Relaxed point defects in Ba2Ta2O7 (Cmcm)

Each is one defect in a periodic cell, named by the atoms that it adds and removes. Nearby atoms may have rearranged, and its site needn't be the most stable one. Unless it was free, the lattice is the bulk crystal's, which may come from another functional.

Re in place of one Ta atom (Ba16O56ReTa15, charge +2), loosely relaxed in r2SCAN:
88
Lattice="8.0839 0 5.882 -8.0839 0 5.882 2.021 -13.6827 0" pbc="T T T"
Ba -0.003 -12.272 1.469
O 0.147 -9.546 1.466
Re 2.023 -9.352 1.471
Ba 2.026 -4.728 1.472
Ta -0.016 -1.532 1.47
O 2.027 -1.417 1.469
O 2.022 -8.19 2.775
O -1.972 -8.05 2.8
O -2.025 -13.676 2.946
O -1.991 -10.905 2.937
O 2.02 -10.909 2.892
O 0.035 -2.803 2.902
O 4.018 -2.802 2.902
O 0.003 -0.002 2.943
O 4.048 -0.002 2.948
O 0.134 -5.674 3.075
O 3.91 -5.67 3.079
O -4.042 -12.282 4.409
O 0.001 -12.287 4.408
O 4.042 -12.28 4.408
Ta -2.019 -12.145 4.406
Ta 2.021 -12.148 4.419
Ta 6.065 -12.145 4.415
Ba -4.023 -8.073 4.377
Ba -0.017 -8.075 4.447
Ba 4.06 -8.074 4.444
Ta -4.043 -4.446 4.377
Ta 0.005 -4.447 4.441
Ta 4.041 -4.445 4.45
O -2.019 -4.202 4.405
O 6.065 -4.201 4.419
Ba -2.022 -1.465 4.408
Ba 6.062 -1.465 4.415
Ba 2.024 -1.44 4.423
O 2.021 -4.137 4.496
O -4.17 -5.67 5.748
O 2.021 -10.879 5.848
O -0.036 -5.705 5.773
O 4.08 -5.709 5.774
O 8.221 -5.675 5.751
O 6.058 -13.675 5.874
O 2.02 -13.65 5.858
O -6.062 -10.907 5.923
O -2.046 -10.912 5.884
O 6.093 -10.903 5.882
O -4.068 -2.802 5.919
O -0.011 -2.769 5.896
O 4.047 -2.776 5.897
O 8.117 -2.802 5.919
O -4.036 -0.002 5.871
O -2.067 -8.054 6.023
O 2.021 -8 6.018
O 6.105 -8.048 6.022
O -6.057 -8.188 6.051
Ba -4.04 -12.28 7.351
Ba 0.009 -12.253 7.351
Ba 4.036 -12.255 7.352
O -4.183 -9.553 7.355
O -0.008 -9.496 7.35
O 4.052 -9.495 7.353
Ta -1.954 -9.315 7.353
Ta 2.02 -9.252 7.352
Ta 5.994 -9.309 7.352
Ba -2.11 -5.602 7.356
Ba 6.153 -5.593 7.354
Ba 2.021 -5.509 7.354
Ta 0.003 -1.562 7.354
Ta 4.037 -1.554 7.353
Ta -4.021 -1.532 7.352
O -2.014 -1.362 7.352
O 2.014 -1.368 7.351
O 6.062 -1.377 7.352
O -2.063 -8.057 8.685
O 2.021 -8.003 8.689
O 2.02 -13.654 8.841
O -2.046 -10.913 8.818
O -0.011 -2.772 8.806
O 4.047 -2.777 8.807
O 2.02 -10.884 8.85
O -0.037 -5.707 8.937
O 4.077 -5.708 8.932
O 2.021 -4.138 10.212
O 0.002 -12.288 10.295
Ta 2.021 -12.147 10.285
Ba -0.016 -8.079 10.265
Ta 0.005 -4.449 10.267
Ba 2.024 -1.44 10.282
O 0.003 -0.002 11.759

Re in place of one Ta atom (Ba16O56ReTa15, atomic moments summing to 1.9 μB), loosely relaxed in r2SCAN:
88
Lattice="8.0839 0 5.882 -8.0839 0 5.882 2.021 -13.6827 0" pbc="T T T"
Ba -0.012 -12.227 1.47
O -0.033 -9.487 1.468
Re 2.023 -9.384 1.469
Ba 2.021 -5.705 1.47
Ta 0.001 -1.547 1.471
O 2.022 -1.369 1.47
O 2.023 -8.127 2.793
O -2.026 -7.982 2.814
O 2.022 -10.921 2.905
O -0.004 -2.775 2.928
O 4.05 -2.773 2.927
O 0.001 0.001 2.941
O -2.033 -10.896 2.956
O 0.013 -5.695 3.081
O 4.026 -5.693 3.079
O -4.039 -12.3 4.422
O -0.001 -12.302 4.4
O 4.045 -12.3 4.399
Ta -2.02 -12.128 4.411
Ta 2.022 -12.143 4.405
Ta 6.064 -12.128 4.411
Ba -4.033 -8.161 4.409
Ba -0.005 -8.162 4.413
Ba 4.051 -8.16 4.411
Ta -4.043 -4.431 4.413
Ta 0.003 -4.431 4.411
Ta 4.04 -4.43 4.411
O -2.02 -4.169 4.411
O 2.021 -4.161 4.426
O 6.064 -4.169 4.411
Ba -2.024 -1.45 4.408
Ba 2.025 -1.448 4.407
Ba 6.06 -1.45 4.414
O -4.052 -5.693 5.746
O 8.097 -5.695 5.745
O 2.023 -10.884 5.835
O 0 -5.677 5.754
O 4.048 -5.68 5.75
O -6.062 -13.681 5.881
O -2.017 -13.677 5.883
O 2.022 -13.658 5.87
O 6.059 -13.676 5.882
O -6.063 -10.919 5.914
O -2.005 -10.896 5.866
O 6.051 -10.895 5.865
O -4.034 -2.772 5.895
O -0.001 -2.763 5.897
O 4.04 -2.771 5.897
O 8.079 -2.774 5.895
O -6.061 -8.125 6.03
O -2.011 -7.981 6.009
O 2.023 -7.973 6.009
O 6.053 -7.98 6.009
Ba -4.027 -12.228 7.352
Ba 0.003 -12.209 7.351
Ba 4.041 -12.209 7.352
O -4.004 -9.488 7.352
O 0.014 -9.501 7.35
O 4.033 -9.501 7.353
Ta -2.04 -9.236 7.352
Ta 2.023 -9.224 7.351
Ta 6.085 -9.235 7.352
Ba -2.024 -5.558 7.355
Ba 6.066 -5.556 7.355
Ba 2.024 -5.532 7.353
Ta -4.039 -1.541 7.352
Ta 0 -1.54 7.352
Ta 4.039 -1.538 7.352
O -2.016 -1.359 7.352
O 2.017 -1.361 7.351
O 6.063 -1.368 7.353
O -2.007 -7.983 8.696
O 2.023 -7.975 8.695
O -2.017 -13.678 8.821
O 2.022 -13.659 8.833
O 6.059 -13.677 8.821
O -2.006 -10.896 8.837
O 0.001 -2.764 8.807
O 4.04 -2.773 8.806
O 2.021 -10.886 8.867
O -0.001 -5.677 8.954
O 4.043 -5.681 8.956
O -0.001 -12.302 10.304
Ta 2.022 -12.143 10.298
Ba -0.005 -8.161 10.294
Ta 0.003 -4.431 10.297
O 2.021 -4.161 10.283
Ba 2.025 -1.449 10.297

Re in place of one Ta atom (Ba16O56ReTa15, charge -2, atomic moments summing to 1.9 μB), loosely relaxed in r2SCAN:
88
Lattice="8.0839 0 5.882 -8.0839 0 5.882 2.021 -13.6827 0" pbc="T T T"
Ba -0.001 -12.249 1.469
O 0.01 -9.515 1.467
Ta 2.026 -9.275 1.464
Ba 2.011 -5.514 1.467
Ta 0.037 -1.558 1.467
O 1.967 -1.438 1.451
O -2.016 -8.021 2.8
O 2.025 -8.01 2.801
O -2.02 -13.679 2.948
O -2.017 -10.909 2.95
O 2.024 -10.908 2.95
O -0.032 -2.792 2.933
O 2.015 -13.678 2.953
O 6.065 -13.647 3.008
O 4.04 -5.695 3.043
O 4.041 -2.785 2.963
O -0.007 -5.697 3.07
Ta 4.043 -4.383 4.34
O -4.04 -12.297 4.409
O 0 -12.299 4.409
O 4.028 -12.276 4.433
Ta -2.02 -12.16 4.418
Ta 2.026 -12.152 4.411
Ta 6.064 -12.168 4.401
Ba -4.037 -8.052 4.4
Ba 0.001 -8.125 4.404
Ba 4.043 -8.07 4.408
Ta 0.002 -4.428 4.412
O -1.999 -4.197 4.422
O 2.015 -4.182 4.373
O 6.068 -4.182 4.369
Ba -2.038 -1.475 4.436
Ba 2.039 -1.462 4.38
Ba 6.046 -1.462 4.381
Ta -4.041 -4.368 4.493
O 4.044 -5.645 5.712
O -2.021 -13.662 5.844
O -4.038 -5.69 5.779
O 0.023 -5.693 5.754
O 8.061 -5.693 5.755
O -4.041 -2.802 5.818
O 2.025 -13.68 5.877
O 6.063 -13.676 5.879
O -6.04 -10.913 5.886
O -2.016 -10.903 5.877
O 1.998 -10.911 5.884
O 6.066 -10.91 5.9
O 0.05 -2.793 5.868
O 4.041 -2.79 5.888
O 8.034 -2.793 5.868
O -6.06 -8.009 6.012
O -2.017 -8.004 6.016
O 2.021 -8.008 6.015
O 6.057 -8.013 6.015
Ta 2.021 -9.274 7.349
Ta 6.062 -9.29 7.34
Ta -0.036 -1.558 7.349
Ta 4.043 -1.558 7.347
O -1.967 -1.437 7.336
O 2.043 -1.365 7.348
O 6.041 -1.364 7.348
Ba -4.025 -12.27 7.359
Ba -0.014 -12.269 7.358
Ba 4.045 -12.249 7.351
O -4.035 -9.526 7.358
O -0.003 -9.526 7.356
O 4.034 -9.518 7.356
Ta -2.021 -9.269 7.353
Ba -2.008 -5.51 7.352
Ba 2.052 -5.512 7.364
Ba 6.03 -5.535 7.367
Re -4.042 -1.457 7.358
O -2.014 -7.998 8.685
O 2.017 -8.009 8.687
O 2.03 -13.679 8.835
O -2.017 -10.894 8.838
O 2.016 -10.91 8.832
O 0.034 -2.793 8.814
O 4.042 -2.796 8.797
O 0.008 -5.695 8.954
O 4.038 -5.644 8.993
O 0.016 -12.276 10.318
Ta 2.019 -12.153 10.293
Ba -0.002 -8.124 10.294
Ta -0.001 -4.427 10.297
O 2 -4.197 10.309
Ba 2.039 -1.475 10.318
O -0.002 0.001 11.759

Re in place of one Ta atom (Ba16O56ReTa15, charge -1, atomic moments summing to 2.8 μB), loosely relaxed in r2SCAN:
88
Lattice="8.0839 0 5.882 -8.0839 0 5.882 2.021 -13.6827 0" pbc="T T T"
Ba 0.001 -12.246 1.469
O 0.002 -9.521 1.467
Ta 2.023 -9.263 1.466
Ba 2.015 -5.515 1.466
Ta 0.019 -1.557 1.471
O 1.987 -1.408 1.47
O -2.019 -8.004 2.801
O 2.02 -8.002 2.801
O -2.02 -13.676 2.943
O -0.026 -2.786 2.936
O -0.004 0.001 2.947
O 6.064 -13.671 2.981
O -2.018 -10.908 2.953
O 2.026 -10.91 2.951
O 4.042 -2.797 2.961
O -0.013 -5.691 3.068
O 4.04 -5.696 3.05
O -4.045 -12.302 4.407
O 0.004 -12.303 4.408
O 4.04 -12.303 4.415
Ta -2.02 -12.153 4.412
Ta 6.064 -12.153 4.409
Ta 2.022 -12.148 4.41
Ba -4.04 -8.08 4.406
Ba 0 -8.126 4.407
Ba 4.044 -8.081 4.403
Ta 0 -4.434 4.41
Ta 4.043 -4.394 4.351
O -2.01 -4.18 4.432
O 2.011 -4.18 4.392
O 6.074 -4.18 4.389
Ba -2.038 -1.466 4.438
Ba 2.038 -1.467 4.386
Ba 6.047 -1.467 4.386
Ta -4.041 -4.393 4.469
O 0.014 -5.695 5.75
O 4.045 -5.653 5.716
O -2.021 -13.673 5.844
O -4.039 -5.699 5.766
O 8.071 -5.695 5.75
O 6.063 -13.68 5.883
O -6.057 -10.912 5.872
O -2.018 -10.906 5.872
O 2.016 -10.912 5.871
O 6.066 -10.912 5.874
O -4.042 -2.798 5.866
O 0.026 -2.791 5.892
O 4.041 -2.788 5.901
O 8.057 -2.79 5.893
O 0.006 -0.001 5.878
O 8.08 -0.002 5.879
O -6.064 -8.004 6.012
O -2.019 -8.002 6.013
O 2.024 -8.005 6.011
O 6.059 -8.007 6.013
O 0.002 -9.524 7.348
Ta -2.02 -9.263 7.348
Ta 2.023 -9.264 7.348
Ta 6.062 -9.267 7.348
Ba 2.046 -5.523 7.348
Ba -4.031 -12.253 7.351
Ba -0.008 -12.254 7.351
Ba 4.043 -12.247 7.352
O -4.04 -9.523 7.352
O 4.041 -9.524 7.352
Ba -2.013 -5.519 7.35
Ba 6.039 -5.529 7.351
Ta -0.018 -1.557 7.352
Ta 4.043 -1.554 7.352
Re -4.041 -1.482 7.353
O -1.985 -1.408 7.354
O 2.03 -1.372 7.354
O 6.055 -1.372 7.354
O -2.013 -8 8.682
O 2.023 -8.003 8.683
O -2.018 -10.903 8.837
O 2.014 -10.91 8.834
O 0.028 -2.787 8.817
O 4.043 -2.785 8.807
O 0.006 0 8.829
O 0.014 -5.691 8.95
O 4.039 -5.648 8.983
O 0.004 -12.303 10.299
Ta 2.022 -12.148 10.292
Ba 0 -8.126 10.29
Ta 0.001 -4.434 10.293
O 2.011 -4.18 10.318
Ba 2.039 -1.466 10.32

Re in place of one Ta atom (Ba16O56ReTa15, charge +1, atomic moments summing to 0.9 μB), loosely relaxed in r2SCAN:
88
Lattice="8.0839 0 5.882 -8.0839 0 5.882 2.021 -13.6827 0" pbc="T T T"
Ba -0.011 -12.248 1.47
O 0.027 -9.503 1.468
Re 2.021 -9.39 1.471
Ba 2.024 -4.725 1.472
Ta -0.017 -1.527 1.47
O 2.026 -1.424 1.47
O 2.022 -8.287 2.838
O -1.999 -8.005 2.808
O 2.02 -10.966 2.886
O 0.034 -2.811 2.9
O 4.017 -2.799 2.902
O 0.003 -0.03 2.947
O -2.013 -10.902 2.95
O 0.135 -5.668 3.072
O 3.908 -5.662 3.073
O -4.041 -12.301 4.413
O 0.001 -12.309 4.406
O 4.043 -12.301 4.405
Ta 2.021 -12.152 4.415
Ta -2.019 -12.133 4.406
Ta 6.065 -12.134 4.415
Ba -4.023 -8.091 4.389
Ba -0.017 -8.094 4.435
Ba 4.061 -8.091 4.431
Ta -4.044 -4.442 4.381
Ta 0.006 -4.444 4.44
Ta 4.04 -4.441 4.445
O -2.02 -4.2 4.409
O 6.064 -4.198 4.415
Ba -2.023 -1.464 4.408
Ba 6.061 -1.464 4.414
Ba 2.025 -1.44 4.424
O 2.022 -4.131 4.49
O 2.021 -10.888 5.839
O -4.173 -5.662 5.753
O -0.032 -5.697 5.774
O 4.078 -5.699 5.772
O 8.221 -5.668 5.753
O 2.021 -13.664 5.87
O 6.06 -13.681 5.881
O -6.064 -10.964 5.932
O -2.024 -10.91 5.873
O 6.071 -10.901 5.87
O -4.068 -2.799 5.918
O -0.012 -2.768 5.894
O 4.05 -2.774 5.895
O 8.117 -2.809 5.92
O -4.038 -0.007 5.878
O -6.06 -8.287 5.986
O -2.042 -8.012 6.016
O 2.023 -7.988 6.015
O 6.079 -8.002 6.017
O -0.004 -9.5 7.35
Ba -4.033 -12.255 7.352
Ba 0.004 -12.223 7.351
Ba 4.042 -12.223 7.352
O -4.067 -9.51 7.355
O 4.049 -9.499 7.353
Ta -2.02 -9.268 7.353
Ta 6.061 -9.26 7.352
Ta 2.021 -9.242 7.352
Ba -2.108 -5.598 7.355
Ba 6.153 -5.588 7.354
Ba 2.022 -5.54 7.353
Ta 0.003 -1.55 7.353
Ta -4.02 -1.52 7.352
Ta 4.036 -1.546 7.353
O -2.015 -1.367 7.351
O 2.016 -1.373 7.351
O 6.062 -1.382 7.352
O -2.035 -8.012 8.691
O 2.022 -7.991 8.69
O 2.02 -13.667 8.831
O -2.023 -10.911 8.83
O -0.012 -2.769 8.809
O 4.05 -2.775 8.809
O -4.038 -0.008 8.823
O 4.04 0.001 8.821
O 2.02 -10.891 8.861
O -0.033 -5.697 8.935
O 4.074 -5.699 8.933
O 2.021 -4.131 10.217
O 0.001 -12.309 10.298
Ta 2.021 -12.152 10.289
Ba -0.017 -8.094 10.276
Ta 0.006 -4.444 10.269
Ba 2.025 -1.44 10.281
O 0.003 -0.029 11.755

Re in place of one Ta atom (Ba16O56ReTa15, charge -4), loosely relaxed in r2SCAN:
88
Lattice="8.0839 0 5.882 -8.0839 0 5.882 2.021 -13.6827 0" pbc="T T T"
Ba -0.009 -12.246 1.463
O 0.024 -9.509 1.46
Ta 2.029 -9.271 1.462
Ba 2.021 -5.484 1.463
Ta 0.043 -1.543 1.464
O 1.951 -1.428 1.464
O -2.012 -8.019 2.794
O 2.027 -8.007 2.804
O 2.015 -13.671 2.946
O -2.017 -10.887 2.903
O 2.043 -10.904 2.929
O -0.044 -2.793 2.945
O 6.065 -13.617 3.014
O 4.041 -5.701 3.043
O 4.043 -2.837 3.003
O -0.002 -5.69 3.058
Ta 4.045 -4.346 4.32
O -4.054 -12.273 4.381
O 0.014 -12.275 4.383
O 4.03 -12.276 4.426
Ta -2.021 -12.186 4.424
Ta 2.022 -12.157 4.404
Ta 6.065 -12.186 4.384
Ba -0.009 -8.12 4.398
Ba -4.032 -8.021 4.385
Ba 4.052 -8.021 4.418
Ta 0.001 -4.418 4.403
O -2 -4.196 4.422
O 2.002 -4.193 4.385
O 6.084 -4.196 4.388
Ba 2.052 -1.472 4.354
Ba 6.034 -1.472 4.355
Ta -4.039 -4.346 4.493
Ba -2.051 -1.471 4.456
O 4.039 -5.644 5.716
O -2.022 -13.618 5.794
O -4.04 -5.701 5.768
O 0.013 -5.687 5.752
O 8.081 -5.692 5.754
O -4.041 -2.838 5.811
O 2.029 -13.672 5.863
O 6.062 -13.674 5.875
O -6.04 -10.903 5.877
O -2.018 -10.867 5.87
O 1.996 -10.903 5.876
O 6.067 -10.885 5.904
O 0.047 -2.795 5.867
O 4.037 -2.801 5.891
O 8.041 -2.796 5.868
O -6.055 -8.006 6.003
O -2.019 -7.988 6.013
O 2.009 -8.006 6.005
O 6.064 -8.019 6.016
Ba -4.011 -12.271 7.345
Ba -0.029 -12.272 7.344
Ba 4.052 -12.245 7.345
O -4.035 -9.517 7.347
O -0.005 -9.521 7.341
O 4.021 -9.505 7.349
Ta -2.024 -9.275 7.344
Ta 2.016 -9.271 7.345
Ta 6.061 -9.32 7.346
Ba 6.024 -5.555 7.349
Ba -2.013 -5.51 7.347
Ba 2.06 -5.469 7.347
Ta -0.043 -1.544 7.347
Ta 4.042 -1.541 7.346
Re -4.041 -1.397 7.346
O -1.95 -1.429 7.347
O 2.055 -1.352 7.348
O 6.029 -1.352 7.345
O -2.012 -7.99 8.678
O 2.006 -8.007 8.686
O 2.028 -13.673 8.829
O 6.064 -13.674 8.818
O -2.016 -10.868 8.821
O 1.994 -10.905 8.812
O 0.048 -2.798 8.825
O 4.041 -2.802 8.801
O 0.011 -5.689 8.943
O 4.034 -5.645 8.979
O 0.014 -12.274 10.311
Ta 2.022 -12.158 10.286
Ba -0.01 -8.121 10.297
Ta 0.001 -4.419 10.291
O 2.002 -4.192 10.31
Ba 2.051 -1.47 10.338
O 2.015 -13.671 11.746

Re in place of one Ta atom (Ba16O56ReTa15, charge -3, atomic moments summing to 1 μB), loosely relaxed in r2SCAN:
88
Lattice="8.0839 0 5.882 -8.0839 0 5.882 2.021 -13.6827 0" pbc="T T T"
Ba -0.003 -12.256 1.472
O 0.018 -9.514 1.473
Ta 2.029 -9.288 1.469
Ba 2.009 -5.521 1.468
Ta 0.044 -1.558 1.472
O 1.956 -1.449 1.471
O -2.018 -8.027 2.8
O 2.032 -8.016 2.805
O -2.018 -10.909 2.929
O 2.041 -10.912 2.938
O 6.065 -13.648 2.998
O 4.041 -5.698 3.037
O -0.048 -2.801 2.954
O 4.046 -2.813 2.998
O -4.04 0.001 2.953
O -0.007 0 2.954
O -0.012 -5.7 3.067
Ta 4.044 -4.368 4.321
O -4.051 -12.28 4.395
O 0.012 -12.282 4.396
O 4.033 -12.281 4.431
Ta -2.02 -12.178 4.43
Ta 2.023 -12.162 4.412
Ta 6.065 -12.179 4.395
Ba -4.036 -8.054 4.399
Ba -0.001 -8.125 4.4
Ba 4.047 -8.046 4.423
Ta 0.001 -4.426 4.41
O -2.005 -4.204 4.436
O 2.006 -4.201 4.386
O 6.08 -4.203 4.385
Ba 2.042 -1.473 4.369
Ba 6.047 -1.474 4.371
Ta -4.04 -4.369 4.504
Ba -2.042 -1.475 4.46
O 4.044 -5.646 5.712
O -2.022 -13.647 5.829
O -4.036 -5.703 5.784
O 0.017 -5.7 5.753
O 8.07 -5.704 5.756
O -4.041 -2.815 5.833
O -6.043 -10.913 5.887
O -2.013 -10.899 5.879
O 2 -10.913 5.887
O 6.069 -10.911 5.901
O 0.05 -2.805 5.876
O 4.041 -2.8 5.897
O 8.036 -2.805 5.878
O 0.01 -0.001 5.872
O 4.043 0.001 5.872
O -6.056 -8.017 6.014
O -2.016 -8.005 6.017
O 2.012 -8.015 6.015
O 6.065 -8.029 6.019
Ba 2.057 -5.499 7.35
Ba -4.027 -12.279 7.353
Ba -0.012 -12.28 7.353
Ba 4.049 -12.255 7.353
O -4.03 -9.53 7.351
O -0.006 -9.528 7.355
O 4.029 -9.515 7.351
Ta -2.021 -9.277 7.352
Ta 2.02 -9.285 7.351
Ta 6.063 -9.314 7.35
Ba -2.002 -5.513 7.354
Ba 6.026 -5.542 7.354
Ta -0.041 -1.559 7.354
Ta 4.043 -1.564 7.354
Re -4.041 -1.439 7.355
O -1.954 -1.449 7.357
O 2.056 -1.364 7.355
O 6.031 -1.364 7.353
O -2.015 -8.003 8.686
O 2.017 -8.014 8.686
O -2.016 -10.898 8.83
O 2.001 -10.912 8.821
O 0.054 -2.806 8.833
O 4.042 -2.801 8.81
O 0.011 -0.001 8.836
O 0.018 -5.7 8.953
O 4.037 -5.646 8.995
O 0.013 -12.281 10.312
Ta 2.023 -12.163 10.294
Ba -0.001 -8.127 10.298
Ta 0.001 -4.427 10.297
O 2.006 -4.204 10.326
Ba 2.043 -1.474 10.34
O -0.007 -0.001 11.755
